Relaxed point defects in Li3Ga2N3 (P3m1)

Each is one defect in a periodic cell, named by the atoms that it adds and removes. Nearby atoms may have rearranged, and its site needn't be the most stable one. Unless it was free, the lattice is the bulk crystal's, which may come from another functional.

One N vacancy (Ga18Li27N26, charge +3), loosely relaxed in r2SCAN:
71
Lattice="-9.8894 0 0 -4.9447 -8.5645 0 -4.9447 2.8548 8.4542" pbc="T T T"
N -9.889 -5.711 0.013
Li -11.519 -6.651 0.449
Li -8.258 -6.651 0.448
Li -6.589 -3.804 0.403
Li -3.297 -3.804 0.404
Li -4.943 -0.953 0.403
Li -4.944 -6.575 0.539
Li -9.888 -3.829 0.452
Li -8.17 -0.993 0.541
Li -1.715 -0.992 0.539
Ga -4.941 -2.856 1.923
Ga -13.157 -5.702 1.959
Ga -9.888 -5.713 1.995
Ga -6.62 -5.704 1.959
Ga -11.528 -2.885 1.961
Ga -8.248 -2.887 1.962
Ga -6.57 0.024 1.959
Ga -3.315 0.024 1.958
Ga -9.886 -0.003 2.542
N -14.833 -6.681 2.561
N -11.535 -6.66 2.631
N -8.242 -6.661 2.632
N -13.178 -3.811 2.596
N -9.889 -3.813 2.635
N -6.595 -3.812 2.595
N -11.52 -0.946 2.565
N -8.251 -0.949 2.569
N -4.942 -0.948 2.592
Li -14.832 -4.696 3.912
Li -11.643 -4.696 3.878
Li -8.132 -4.698 3.878
Li -13.238 -1.935 3.909
Li -6.537 -1.935 3.911
Li -4.942 0.82 3.878
Li -9.882 -2.211 3.981
Li -11.799 1.101 3.98
Li -7.974 1.098 3.98
Ga -9.891 -5.71 5.851
N -14.835 -4.757 5.892
N -11.525 -4.765 5.875
N -8.258 -4.767 5.876
N -13.19 -1.906 5.889
N -9.889 -1.905 5.883
N -6.592 -1.905 5.89
N -11.539 0.95 5.884
N -8.242 0.949 5.884
N -4.945 0.968 5.878
Ga -16.456 -5.732 6.302
Ga -13.214 -5.732 6.303
Ga -14.836 -2.855 6.343
Ga -11.535 -2.819 6.301
Ga -8.244 -2.821 6.302
Ga -13.155 -0.015 6.302
Ga -9.89 0 6.294
Ga -6.624 -0.015 6.304
Li -18.015 -4.692 7.808
Li -11.654 -4.691 7.807
Li -14.834 0.81 7.809
Li -14.836 -4.753 7.919
Li -16.476 -1.91 7.919
Li -13.194 -1.909 7.919
Li -9.89 -1.902 7.898
Li -11.537 0.95 7.899
Li -8.242 0.95 7.9
N -16.529 -5.707 8.441
N -13.139 -5.706 8.439
N -11.518 -2.899 8.439
N -8.261 -2.898 8.439
N -13.214 0.038 8.443
N -9.89 -0.001 8.423
N -6.565 0.037 8.442

One N vacancy (Ga18Li27N26, charge -3), loosely relaxed in r2SCAN:
71
Lattice="-9.8894 0 0 -4.9447 -8.5645 0 -4.9447 2.8548 8.4542" pbc="T T T"
N -6.604 -5.708 0.005
N -3.306 -5.698 0.02
N -8.243 -2.875 0.002
N -6.582 -0.014 0.028
N -4.939 -2.858 0.051
N -11.549 -2.842 0.199
N -3.284 -0.021 0.185
Li -4.982 -6.674 0.404
Li -11.492 -6.638 0.389
Li -8.269 -0.979 0.414
Li -8.23 -6.695 0.466
Li -9.913 -3.787 0.465
Li -6.588 -3.807 0.462
Li -3.284 -3.776 0.486
Li -4.91 -0.958 0.486
Li -1.669 -0.968 0.53
Ga -9.859 -5.694 1.93
Ga -9.921 -0.018 1.946
Ga -13.179 -5.715 2.024
Ga -6.61 -5.725 1.974
Ga -8.265 -2.87 1.969
Ga -4.933 -2.851 1.995
Ga -11.546 -2.852 2.069
Ga -6.592 0.007 2.051
Ga -3.289 -0.013 2.06
N -11.476 -6.616 2.502
N -14.87 -6.696 2.565
N -6.609 -3.815 2.624
N -8.298 -0.979 2.551
N -8.245 -6.632 2.678
N -13.223 -3.813 2.694
N -9.861 -3.834 2.678
N -4.942 -0.99 2.687
N -11.512 -0.939 2.764
Li -11.466 -4.832 3.895
Li -14.871 -4.731 3.895
Li -6.595 -1.976 3.901
Li -8.311 0.905 3.945
Li -4.952 1.051 3.901
Li -8.267 -4.771 3.951
Li -13.222 -1.916 3.958
Li -9.881 -1.844 3.951
Li -11.491 0.92 3.952
Ga -6.617 -0.012 5.448
Ga -13.205 -5.748 5.495
N -8.236 -4.757 5.936
N -14.884 -4.715 5.882
N -11.483 -4.715 5.884
N -6.575 -1.98 5.89
N -13.177 -1.901 5.916
N -9.882 -1.894 5.92
N -11.535 0.947 5.916
N -4.885 0.975 5.906
Ga -11.516 -2.853 6.339
Ga -9.762 0.074 6.329
Ga -16.475 -5.706 6.351
Ga -9.883 -5.704 6.351
Ga -14.84 -2.865 6.369
Ga -8.231 -2.853 6.355
Ga -13.178 0.012 6.351
Li -11.665 -4.855 7.839
Li -16.495 -1.738 7.845
Li -14.988 0.884 7.843
Li -14.701 -4.853 7.851
Li -13.178 -1.907 7.929
Li -9.879 -1.877 7.93
Li -11.506 0.944 7.934
Li -8.134 1.003 7.853
Li -18.125 -4.761 7.962
N -14.791 -2.841 8.432
N -4.976 2.837 8.44

One N vacancy (Ga18Li27N26, charge -1), loosely relaxed in r2SCAN:
71
Lattice="-9.8894 0 0 -4.9447 -8.5645 0 -4.9447 2.8548 8.4542" pbc="T T T"
N -9.894 -5.714 0
Li -4.957 -6.694 0.34
Li -9.893 -3.809 0.435
Li -6.594 -3.791 0.413
Li -3.303 -3.8 0.43
Li -4.942 -0.931 0.406
Li -11.582 -6.643 0.487
Li -8.197 -6.635 0.486
Li -8.271 -0.95 0.476
Li -1.61 -0.942 0.491
Ga -4.949 -2.811 1.948
Ga -3.282 -0.008 1.946
Ga -13.405 -5.665 1.958
Ga -9.891 -5.713 1.974
Ga -6.385 -5.621 1.954
Ga -11.548 -2.872 1.966
Ga -8.235 -2.875 1.963
Ga -6.6 -0.018 1.95
Ga -9.851 0.054 2.141
N -11.604 -6.662 2.596
N -8.173 -6.657 2.594
N -13.196 -3.761 2.624
N -9.894 -3.823 2.589
N -6.594 -3.736 2.617
N -8.145 -1.056 2.616
N -11.617 -1.033 2.614
N -4.936 -0.914 2.586
Li -11.599 -4.8 3.879
Li -8.178 -4.8 3.879
Li -14.845 -4.486 3.928
Li -13.17 -1.9 3.899
Li -9.888 -1.879 3.889
Li -6.635 -1.916 3.903
Li -11.618 0.787 3.913
Li -8.139 0.784 3.919
Li -4.938 0.892 3.919
N -14.836 -4.756 5.881
N -11.54 -4.759 5.867
N -8.246 -4.759 5.869
N -13.201 -1.905 5.889
N -9.892 -1.903 5.872
N -6.593 -1.909 5.896
N -4.951 0.934 5.886
N -11.544 0.953 5.885
N -8.235 0.952 5.889
Ga -16.487 -5.706 6.321
Ga -13.186 -5.709 6.319
Ga -9.893 -5.719 6.336
Ga -14.84 -2.854 6.349
Ga -11.54 -2.857 6.314
Ga -8.25 -2.86 6.314
Ga -13.19 -0.002 6.347
Ga -9.889 0.006 6.295
Ga -6.595 -0.007 6.35
Li -18.127 -4.773 7.918
Li -11.55 -4.773 7.911
Li -14.834 -4.74 7.931
Li -16.496 -1.914 7.929
Li -13.186 -1.912 7.922
Li -9.894 -1.887 7.904
Li -14.839 0.956 7.926
Li -11.55 0.964 7.915
Li -8.228 0.964 7.921
N -16.487 -5.702 8.43
N -13.181 -5.7 8.429
N -8.258 -2.852 8.422
N -11.535 -2.844 8.404
N -13.192 -0.008 8.429
N -9.89 0.019 8.431
N -6.595 -0.009 8.438
N -4.945 2.844 8.437

One N vacancy (Ga18Li27N26, charge +2, atomic moments summing to 0.5 μB), loosely relaxed in r2SCAN:
71
Lattice="-9.8894 0 0 -4.9447 -8.5645 0 -4.9447 2.8548 8.4542" pbc="T T T"
N -9.889 -5.71 0.007
Li -11.533 -6.66 0.435
Li -8.244 -6.659 0.435
Li -9.888 -3.812 0.435
Li -6.592 -3.806 0.41
Li -3.296 -3.805 0.411
Li -4.944 -0.953 0.412
Li -4.944 -6.628 0.524
Li -8.213 -0.97 0.525
Li -1.674 -0.969 0.524
Ga -4.942 -2.856 1.934
Ga -13.167 -5.706 1.96
Ga -9.888 -5.712 1.984
Ga -6.61 -5.705 1.96
Ga -11.53 -2.872 1.961
Ga -8.244 -2.874 1.962
Ga -6.579 0.013 1.961
Ga -3.307 0.014 1.961
Ga -9.887 -0.002 2.264
N -14.835 -6.663 2.596
N -11.54 -6.665 2.622
N -8.236 -6.665 2.622
N -13.179 -3.811 2.596
N -9.888 -3.806 2.625
N -6.595 -3.81 2.596
N -11.534 -0.952 2.599
N -8.24 -0.955 2.6
N -4.943 -0.95 2.596
Li -14.832 -4.717 3.916
Li -11.622 -4.707 3.877
Li -8.153 -4.708 3.877
Li -13.221 -1.924 3.914
Li -6.552 -1.926 3.915
Li -4.942 0.847 3.878
Li -9.885 -2.059 3.951
Li -11.668 1.027 3.951
Li -8.106 1.025 3.951
Ga -9.89 -5.709 5.917
N -14.836 -4.756 5.896
N -11.531 -4.765 5.871
N -8.25 -4.765 5.871
N -13.186 -1.906 5.895
N -9.89 -1.903 5.892
N -6.593 -1.908 5.896
N -11.541 0.949 5.893
N -8.238 0.949 5.893
N -4.945 0.962 5.874
Ga -16.462 -5.729 6.315
Ga -13.208 -5.728 6.315
Ga -14.834 -2.855 6.346
Ga -11.532 -2.831 6.314
Ga -8.247 -2.831 6.314
Ga -13.164 -0.011 6.315
Ga -9.889 0.002 6.312
Ga -6.615 -0.013 6.316
Li -18.089 -4.735 7.839
Li -11.58 -4.734 7.839
Li -14.833 0.899 7.84
Li -14.835 -4.755 7.923
Li -16.479 -1.908 7.924
Li -13.19 -1.908 7.924
Li -9.89 -1.912 7.913
Li -11.544 0.954 7.914
Li -8.235 0.954 7.914
N -16.524 -5.708 8.44
N -13.144 -5.707 8.44
N -11.52 -2.893 8.439
N -8.259 -2.893 8.439
N -13.209 0.033 8.441
N -9.889 -0.001 8.431
N -6.568 0.033 8.44

One N vacancy (Ga18Li27N26, charge -2, atomic moments summing to 0.7 μB), loosely relaxed in r2SCAN:
71
Lattice="-9.8894 0 0 -4.9447 -8.5645 0 -4.9447 2.8548 8.4542" pbc="T T T"
N -13.188 -5.712 0.027
N -8.24 -2.86 0.01
N -11.55 -2.844 0.03
N -4.94 -2.849 0.025
N -3.293 -0.02 0.182
Li -11.496 -6.668 0.398
Li -4.983 -6.679 0.405
Li -9.897 -3.798 0.438
Li -6.589 -3.803 0.448
Li -3.294 -3.785 0.441
Li -8.25 -0.965 0.419
Li -8.239 -6.696 0.461
Li -4.917 -0.952 0.475
Li -1.665 -0.949 0.484
Ga -9.864 -5.72 1.946
Ga -6.614 -5.725 1.948
Ga -13.186 -5.734 2.039
Ga -8.244 -2.862 1.98
Ga -11.545 -2.846 1.977
Ga -4.939 -2.847 1.987
Ga -9.903 -0.004 1.962
Ga -6.58 -0.002 1.963
Ga -3.294 -0.002 2.057
N -11.484 -6.675 2.547
N -14.887 -6.683 2.555
N -13.19 -3.797 2.629
N -9.885 -3.819 2.615
N -6.597 -3.821 2.607
N -8.247 -0.952 2.603
N -8.238 -6.629 2.671
N -11.506 -0.971 2.707
N -4.974 -0.975 2.695
Li -11.445 -4.757 3.876
Li -8.241 -4.796 3.938
Li -14.934 -4.742 3.876
Li -13.179 -1.936 3.943
Li -9.922 -1.878 3.939
Li -6.574 -1.849 3.943
Li -11.478 0.959 3.937
Li -5.037 0.958 3.943
Li -8.183 0.835 4.023
Ga -13.199 -5.718 5.449
N -8.237 -4.755 5.921
N -14.884 -4.706 5.862
N -11.485 -4.707 5.866
N -13.18 -1.9 5.909
N -9.884 -1.902 5.912
N -6.581 -1.95 5.913
N -11.549 0.955 5.907
N -4.889 0.97 5.916
Ga -6.653 0.017 6.1
Ga -16.474 -5.698 6.335
Ga -9.887 -5.694 6.34
Ga -11.522 -2.852 6.348
Ga -8.238 -2.858 6.35
Ga -13.174 0.002 6.34
Ga -9.817 0.041 6.316
Ga -14.836 -2.86 6.353
Li -14.696 -4.85 7.83
Li -11.673 -4.848 7.829
Li -18.129 -4.759 7.947
Li -16.488 -1.86 7.909
Li -13.183 -1.909 7.93
Li -9.882 -1.891 7.932
Li -14.888 0.933 7.892
Li -11.513 0.949 7.92
Li -8.212 1.045 7.859
N -14.809 -2.853 8.439
N -11.554 -2.854 8.438
N -11.524 2.839 8.449
N -4.96 2.838 8.448

One Ga vacancy (Ga17Li27N27, charge -3), loosely relaxed in r2SCAN:
71
Lattice="-9.8894 0 0 -4.9447 -8.5645 0 -4.9447 2.8548 8.4542" pbc="T T T"
Li -6.599 -3.808 0.438
Li -3.29 -3.807 0.438
Li -4.944 -0.944 0.439
Li -11.564 -6.675 0.452
Li -8.214 -6.676 0.453
Li -9.889 -3.774 0.453
Li -4.942 -6.957 0.683
Li -8.494 -0.801 0.681
Li -1.393 -0.802 0.681
Ga -9.888 -5.707 1.935
Ga -13.233 -5.715 1.988
Ga -6.544 -5.714 1.989
Ga -4.945 -2.855 1.981
Ga -11.556 -2.812 1.99
Ga -8.22 -2.809 1.99
Ga -6.622 -0.038 1.99
Ga -3.267 -0.037 1.989
N -11.523 -6.655 2.563
N -8.253 -6.655 2.566
N -13.186 -3.809 2.581
N -9.888 -3.821 2.566
N -6.592 -3.808 2.582
N -4.944 -0.949 2.578
N -14.833 -6.48 2.741
N -11.692 -1.042 2.743
N -8.086 -1.041 2.744
Li -9.888 -1.567 3.724
Li -11.266 0.795 3.738
Li -8.5 0.802 3.748
Li -11.545 -4.747 3.84
Li -8.227 -4.748 3.841
Li -4.941 0.939 3.842
Li -14.833 -4.794 3.921
Li -13.155 -1.886 3.92
Li -6.623 -1.885 3.92
N -11.575 -4.735 5.791
N -8.206 -4.737 5.792
N -4.945 0.908 5.791
N -14.834 -4.754 5.906
N -13.192 -1.907 5.905
N -9.89 -1.888 5.869
N -6.59 -1.904 5.905
N -11.527 0.945 5.871
N -8.256 0.943 5.873
Ga -16.489 -5.715 6.307
Ga -13.179 -5.716 6.308
Ga -9.891 -5.711 6.287
Ga -11.53 -2.855 6.306
Ga -8.25 -2.856 6.305
Ga -13.184 0.007 6.308
Ga -6.596 0.009 6.309
Ga -14.836 -2.855 6.352
Ga -9.891 -0.001 6.403
Li -18.157 -4.773 7.847
Li -11.512 -4.772 7.848
Li -14.835 0.982 7.85
Li -14.836 -4.761 7.928
Li -16.485 -1.904 7.928
Li -13.186 -1.904 7.927
Li -9.89 -2.013 7.973
Li -11.632 1.006 7.973
Li -8.149 1.005 7.972
N -9.889 -5.708 8.167
N -16.5 -5.697 8.444
N -13.168 -5.696 8.443
N -18.129 -2.874 8.442
N -14.834 -2.855 8.425
N -11.541 -2.874 8.444
N -16.463 0.009 8.444
N -13.205 0.009 8.445
N -9.89 0.001 8.447

One Ga vacancy (Ga17Li27N27, charge -2, atomic moments summing to 0.7 μB), loosely relaxed in r2SCAN:
71
Lattice="-9.8894 0 0 -4.9447 -8.5645 0 -4.9447 2.8548 8.4542" pbc="T T T"
Li -6.599 -3.81 0.446
Li -3.294 -3.809 0.447
Li -11.567 -6.676 0.467
Li -8.216 -6.673 0.465
Li -9.889 -3.783 0.464
Li -4.946 -0.952 0.45
Li -4.955 -6.944 0.699
Li -8.503 -0.829 0.711
Li -1.385 -0.817 0.724
Ga -9.89 -5.712 1.944
Ga -13.234 -5.714 2.006
Ga -6.548 -5.712 2.003
Ga -4.945 -2.858 1.984
Ga -11.555 -2.819 2.004
Ga -8.222 -2.82 2.003
Ga -6.623 -0.036 2.011
Ga -3.268 -0.035 2.01
N -11.526 -6.656 2.567
N -8.254 -6.655 2.57
N -13.184 -3.809 2.583
N -9.89 -3.827 2.573
N -6.593 -3.808 2.588
N -4.945 -0.947 2.573
N -14.835 -6.485 2.737
N -11.687 -1.04 2.738
N -8.09 -1.042 2.738
Li -9.887 -1.573 3.733
Li -11.261 0.795 3.744
Li -8.229 -4.751 3.843
Li -11.548 -4.749 3.844
Li -8.509 0.797 3.752
Li -4.942 0.935 3.843
Li -14.835 -4.793 3.919
Li -13.155 -1.892 3.917
Li -6.623 -1.894 3.918
N -11.569 -4.738 5.801
N -8.215 -4.74 5.803
N -4.945 0.913 5.795
N -14.834 -4.755 5.906
N -13.194 -1.908 5.902
N -9.889 -1.885 5.865
N -6.588 -1.906 5.904
N -11.526 0.945 5.867
N -8.253 0.944 5.87
Ga -9.892 -5.715 6.217
Ga -16.483 -5.722 6.286
Ga -13.183 -5.722 6.29
Ga -14.835 -2.854 6.346
Ga -11.529 -2.841 6.291
Ga -8.252 -2.842 6.288
Ga -13.177 0.004 6.295
Ga -6.601 0.007 6.295
Ga -9.889 0.003 6.399
Li -18.138 -4.74 7.825
Li -11.519 -4.733 7.83
Li -14.822 0.964 7.834
Li -14.832 -4.751 7.916
Li -16.481 -1.897 7.919
Li -13.184 -1.897 7.921
Li -9.891 -1.995 7.961
Li -11.627 1.002 7.965
Li -8.146 1.006 7.968
N -9.889 -5.708 8.147
N -16.523 -5.698 8.443
N -13.146 -5.695 8.444
N -14.837 -2.861 8.425
N -11.534 -2.876 8.447
N -8.249 -2.882 8.445
N -16.454 0.02 8.447
N -13.208 0.016 8.448
N -9.889 0.005 8.445

One interstitial N atom (Ga18Li27N28, charge +1, atomic moments summing to 1.5 μB), loosely relaxed in r2SCAN:
73
Lattice="-9.8894 0 0 -4.9447 -8.5645 0 -4.9447 2.8548 8.4542" pbc="T T T"
N -9.885 -5.707 0.009
N -6.596 -5.726 -0.001
N -3.306 -5.707 0.013
N -6.595 -0.001 0.094
Li -8.233 -6.69 0.399
Li -4.958 -6.69 0.399
Li -9.901 -3.774 0.365
Li -6.595 -3.82 0.434
Li -3.288 -3.775 0.368
Li -8.271 -0.965 0.405
Li -4.917 -0.966 0.405
Li -1.649 -0.949 0.398
Li -11.539 -6.654 0.521
Ga -13.361 -5.568 1.924
Ga -9.719 -5.568 1.922
Ga -11.539 -2.827 1.927
Ga -9.897 -0.02 1.933
Ga -3.289 -0.021 1.933
Ga -6.594 -5.735 1.964
Ga -8.25 -2.882 1.952
Ga -4.938 -2.886 1.951
Ga -6.592 -0.32 1.989
N -14.83 -6.68 2.617
N -8.248 -6.679 2.616
N -11.537 -6.186 2.615
N -13.194 -3.757 2.618
N -9.882 -3.758 2.614
N -6.595 -3.836 2.617
N -8.297 -1.039 2.626
N -4.888 -1.043 2.624
N -11.538 -0.944 2.596
N -11.545 -7.305 3.219
Li -11.541 -4.551 3.932
Li -13.206 -1.936 3.91
Li -9.874 -1.939 3.909
Li -11.533 0.908 3.924
Li -14.875 -4.765 3.953
Li -8.2 -4.76 3.952
Li -6.587 -2.075 3.969
Li -8.4 0.711 3.993
Li -4.778 0.735 3.987
N -14.847 -4.764 5.92
N -11.539 -4.768 5.889
N -8.234 -4.765 5.919
N -13.185 -1.916 5.9
N -9.895 -1.916 5.9
N -6.601 -1.921 5.913
N -11.544 0.95 5.912
N -8.261 0.929 5.921
N -4.928 0.937 5.917
Ga -16.485 -5.72 6.3
Ga -13.189 -5.725 6.307
Ga -9.889 -5.722 6.31
Ga -14.831 -2.857 6.327
Ga -11.542 -2.867 6.336
Ga -8.252 -2.862 6.326
Ga -6.59 -0.003 6.3
Ga -13.18 -0.016 6.358
Ga -9.906 -0.015 6.358
Li -18.116 -4.762 7.944
Li -14.855 -4.763 7.945
Li -11.541 -4.774 7.904
Li -16.486 -1.918 7.925
Li -13.176 -1.916 7.924
Li -9.905 -1.917 7.925
Li -14.842 0.955 7.906
Li -11.541 0.951 7.938
Li -8.238 0.954 7.908
N -13.181 -0.011 8.442
N -9.899 -0.012 8.442
N -6.595 0.003 8.431
N -8.244 2.847 8.434
N -4.946 2.848 8.434

One interstitial N atom (Ga18Li27N28, charge +3), loosely relaxed in r2SCAN:
73
Lattice="-9.8894 0 0 -4.9447 -8.5645 0 -4.9447 2.8548 8.4542" pbc="T T T"
N -6.595 -5.725 0
N -13.183 -5.72 0.07
N -9.896 -5.721 0.066
N -6.595 -0.005 0.082
Li -8.293 -0.966 0.348
Li -8.22 -6.71 0.375
Li -4.969 -6.71 0.376
Li -9.913 -3.775 0.355
Li -6.595 -3.827 0.434
Li -3.276 -3.775 0.356
Li -4.896 -0.965 0.351
Li -1.65 -0.953 0.365
Li -11.538 -6.686 0.516
Ga -13.478 -5.537 1.917
Ga -9.599 -5.537 1.914
Ga -8.252 -2.875 1.949
Ga -4.936 -2.875 1.95
Ga -11.539 -2.823 1.9
Ga -6.595 -0.441 1.897
Ga -9.916 -0.027 1.898
Ga -3.274 -0.025 1.899
Ga -6.593 -5.732 1.959
N -14.851 -6.691 2.63
N -8.225 -6.689 2.631
N -13.19 -3.77 2.632
N -9.888 -3.771 2.628
N -6.593 -3.822 2.61
N -11.539 -0.956 2.585
N -8.28 -0.998 2.623
N -4.912 -0.997 2.624
N -11.539 -6.306 2.87
N -11.54 -7.245 3.564
Li -13.178 -1.919 3.911
Li -9.898 -1.92 3.911
Li -11.538 0.901 3.915
Li -14.9 -4.742 3.969
Li -8.173 -4.743 3.968
Li -11.536 -4.374 3.976
Li -6.593 -2.041 3.974
Li -8.579 0.69 4
Li -4.606 0.694 3.999
N -14.853 -4.758 5.918
N -11.544 -4.765 5.878
N -8.224 -4.762 5.918
N -13.187 -1.918 5.907
N -9.89 -1.913 5.909
N -6.599 -1.931 5.914
N -11.544 0.938 5.908
N -8.252 0.934 5.893
N -4.937 0.942 5.892
Ga -16.482 -5.728 6.258
Ga -13.192 -5.716 6.299
Ga -9.891 -5.709 6.299
Ga -14.834 -2.862 6.264
Ga -11.538 -2.871 6.35
Ga -8.247 -2.866 6.262
Ga -6.593 -0.017 6.308
Ga -13.182 -0.02 6.353
Ga -9.902 -0.016 6.352
Li -18.118 -4.759 7.927
Li -14.851 -4.76 7.927
Li -11.54 -4.781 7.885
Li -16.485 -1.932 7.922
Li -13.183 -1.917 7.921
Li -9.896 -1.916 7.921
Li -14.859 0.956 7.887
Li -11.54 0.95 7.915
Li -8.222 0.955 7.888
N -13.185 -5.721 8.413
N -9.894 -5.72 8.412
N -13.182 -0.014 8.443
N -9.897 -0.012 8.445
N -6.595 -0.003 8.416

One interstitial N atom (Ga18Li27N28, charge -1), loosely relaxed in r2SCAN:
73
Lattice="-9.8894 0 0 -4.9447 -8.5645 0 -4.9447 2.8548 8.4542" pbc="T T T"
N -9.908 -5.689 0.012
N -8.219 -2.836 0.019
N -6.592 -0.016 0.008
N -9.908 0.01 0.095
N -4.942 -2.859 0.203
Li -8.275 -6.638 0.424
Li -4.965 -6.583 0.416
Li -1.741 -0.967 0.404
Li -11.555 -6.659 0.459
Li -9.89 -3.766 0.474
Li -6.569 -3.775 0.474
Li -3.314 -3.785 0.48
Li -8.208 -0.961 0.491
Li -4.967 -0.99 0.461
Ga -6.64 -5.647 1.941
Ga -3.403 0.018 1.93
Ga -13.237 -5.677 1.961
Ga -9.926 -5.67 1.982
Ga -8.18 -2.868 2.031
Ga -11.586 -2.803 1.972
Ga -6.537 -0.003 2.016
Ga -10.152 0.135 2.048
Ga -4.937 -2.856 2.059
N -11.569 -6.64 2.606
N -8.296 -6.629 2.598
N -14.931 -6.504 2.567
N -9.903 -3.759 2.6
N -11.765 -0.915 2.58
N -13.152 -3.823 2.687
N -6.613 -3.847 2.703
N -4.938 -0.91 2.699
N -7.873 -1.126 2.875
N -9.151 -0.559 3.413
Li -14.91 -4.808 3.915
Li -11.645 -4.742 3.941
Li -13.188 -1.801 3.92
Li -11.793 1.043 3.864
Li -8.12 1.072 3.882
Li -8.198 -4.758 3.954
Li -9.975 -2.223 3.971
Li -6.485 -1.935 4
Li -4.955 0.94 3.956
Ga -9.73 -0.115 5.459
N -11.463 0.901 5.788
N -14.846 -4.755 5.9
N -11.536 -4.762 5.929
N -8.233 -4.789 5.936
N -9.895 -1.995 5.908
N -13.192 -1.896 5.911
N -6.587 -1.905 5.948
N -8.177 0.987 5.864
N -4.915 0.96 5.941
Ga -16.464 -5.752 6.338
Ga -13.143 0.004 6.345
Ga -13.199 -5.705 6.36
Ga -9.894 -5.706 6.358
Ga -14.836 -2.852 6.362
Ga -11.554 -2.856 6.383
Ga -8.232 -2.87 6.378
Ga -6.578 0.006 6.363
Li -11.385 0.859 7.832
Li -8.395 0.869 7.832
Li -14.866 -4.759 7.932
Li -13.201 -1.869 7.944
Li -9.894 -1.744 7.855
Li -18.138 -4.78 7.974
Li -11.555 -4.754 7.958
Li -16.492 -1.885 7.952
Li -14.822 0.973 7.975
N -13.237 -5.692 8.418
N -11.575 -2.828 8.433
N -8.246 -2.842 8.45
N -6.608 0.011 8.452

One interstitial N atom (Ga18Li27N28, charge -3), loosely relaxed in r2SCAN:
73
Lattice="-9.8894 0 0 -4.9447 -8.5645 0 -4.9447 2.8548 8.4542" pbc="T T T"
N -9.889 0 0.002
N -4.945 -2.858 0.176
Li -11.524 -6.656 0.429
Li -8.249 -6.659 0.43
Li -4.943 -6.647 0.447
Li -9.888 -3.819 0.436
Li -6.582 -3.802 0.441
Li -3.308 -3.802 0.435
Li -4.942 -0.969 0.432
Li -8.233 -0.952 0.461
Li -1.652 -0.956 0.461
Ga -13.167 -5.675 1.941
Ga -6.605 -5.676 1.943
Ga -11.564 -2.886 1.945
Ga -8.215 -2.878 1.949
Ga -6.547 -0.01 1.94
Ga -3.332 -0.014 1.942
Ga -9.885 -5.711 1.966
Ga -4.943 -2.859 2.056
Ga -9.887 0.023 2.228
N -14.83 -6.437 2.4
N -11.722 -1.062 2.428
N -8.048 -1.052 2.425
N -11.522 -6.659 2.587
N -8.249 -6.663 2.588
N -9.889 -3.818 2.589
N -13.147 -3.833 2.678
N -6.631 -3.831 2.677
N -4.942 -0.911 2.679
Li -14.827 -4.873 3.876
Li -11.557 -4.749 3.919
Li -8.216 -4.742 3.919
Li -13.111 -1.862 3.875
Li -6.664 -1.86 3.874
Li -4.941 0.925 3.921
Li -9.921 -1.855 4.028
N -9.898 0.018 4.03
Li -11.541 0.9 4.046
Li -8.244 0.877 4.037
Ga -9.893 -0.002 5.818
N -14.834 -4.77 5.869
N -11.533 -4.765 5.895
N -8.245 -4.762 5.895
N -13.185 -1.903 5.869
N -6.592 -1.905 5.867
N -4.946 0.949 5.899
N -9.893 -2.001 6.002
N -11.622 0.991 6.016
N -8.159 0.99 6.008
Ga -14.832 -2.862 6.27
Ga -16.498 -5.707 6.367
Ga -13.17 -5.708 6.364
Ga -9.888 -5.714 6.381
Ga -11.541 -2.875 6.367
Ga -8.241 -2.871 6.363
Ga -13.204 0.005 6.377
Ga -6.577 0.002 6.373
Li -14.832 -4.746 7.897
Li -16.466 -1.915 7.899
Li -13.201 -1.915 7.901
Li -9.891 -1.831 7.918
Li -11.48 0.912 7.929
Li -8.301 0.911 7.924
Li -18.136 -4.763 7.952
Li -11.532 -4.767 7.952
Li -14.835 0.959 7.958
N -16.453 -5.682 8.422
N -13.21 -5.686 8.423
N -14.832 -2.858 8.43
N -18.091 -2.846 8.417
N -11.576 -2.847 8.42
N -16.47 -0.04 8.426
N -13.199 -0.039 8.431

One interstitial N atom (Ga18Li27N28, charge +2, atomic moments summing to 0.7 μB), loosely relaxed in r2SCAN:
73
Lattice="-9.8894 0 0 -4.9447 -8.5645 0 -4.9447 2.8548 8.4542" pbc="T T T"
N -13.19 -5.718 0.028
N -9.898 -5.72 0.048
N -6.599 -5.725 0.001
N -6.598 -0.009 0.094
Li -8.231 -6.698 0.391
Li -4.965 -6.698 0.382
Li -9.909 -3.774 0.363
Li -6.598 -3.822 0.432
Li -3.283 -3.776 0.358
Li -8.289 -0.969 0.381
Li -4.906 -0.966 0.386
Li -1.653 -0.95 0.38
Li -11.549 -6.676 0.505
Ga -13.412 -5.559 1.913
Ga -9.658 -5.544 1.928
Ga -11.541 -2.821 1.915
Ga -6.601 -0.4 1.941
Ga -9.91 -0.017 1.918
Ga -3.286 -0.016 1.919
Ga -6.592 -5.735 1.964
Ga -8.253 -2.88 1.952
Ga -4.936 -2.887 1.95
N -14.837 -6.685 2.626
N -8.237 -6.683 2.631
N -13.189 -3.766 2.628
N -9.885 -3.753 2.631
N -6.593 -3.829 2.617
N -8.29 -1.019 2.628
N -4.907 -1.018 2.626
N -11.544 -0.944 2.591
N -11.539 -6.231 2.69
N -11.516 -7.246 3.346
Li -13.189 -1.919 3.915
Li -9.88 -1.927 3.911
Li -11.536 0.902 3.923
Li -14.875 -4.765 3.961
Li -8.174 -4.749 3.963
Li -11.514 -4.44 3.96
Li -6.586 -2.077 3.979
Li -8.461 0.696 3.981
Li -4.703 0.736 3.997
N -14.851 -4.766 5.921
N -11.539 -4.765 5.884
N -8.235 -4.763 5.921
N -13.19 -1.917 5.907
N -9.898 -1.918 5.904
N -6.596 -1.926 5.919
N -11.539 0.94 5.912
N -8.256 0.934 5.902
N -4.933 0.931 5.913
Ga -16.489 -5.728 6.264
Ga -13.186 -5.722 6.301
Ga -9.894 -5.725 6.305
Ga -14.832 -2.862 6.294
Ga -11.544 -2.867 6.347
Ga -8.252 -2.859 6.304
Ga -6.594 -0.006 6.305
Ga -13.181 -0.017 6.359
Ga -9.898 -0.019 6.351
Li -18.122 -4.769 7.933
Li -14.854 -4.766 7.937
Li -11.545 -4.777 7.895
Li -16.485 -1.926 7.928
Li -13.184 -1.921 7.927
Li -9.902 -1.919 7.924
Li -11.541 0.945 7.928
Li -14.851 0.951 7.901
Li -8.233 0.954 7.898
N -13.189 -5.718 8.425
N -9.897 -5.718 8.425
N -13.186 -0.014 8.447
N -9.897 -0.011 8.446
N -6.597 0 8.425
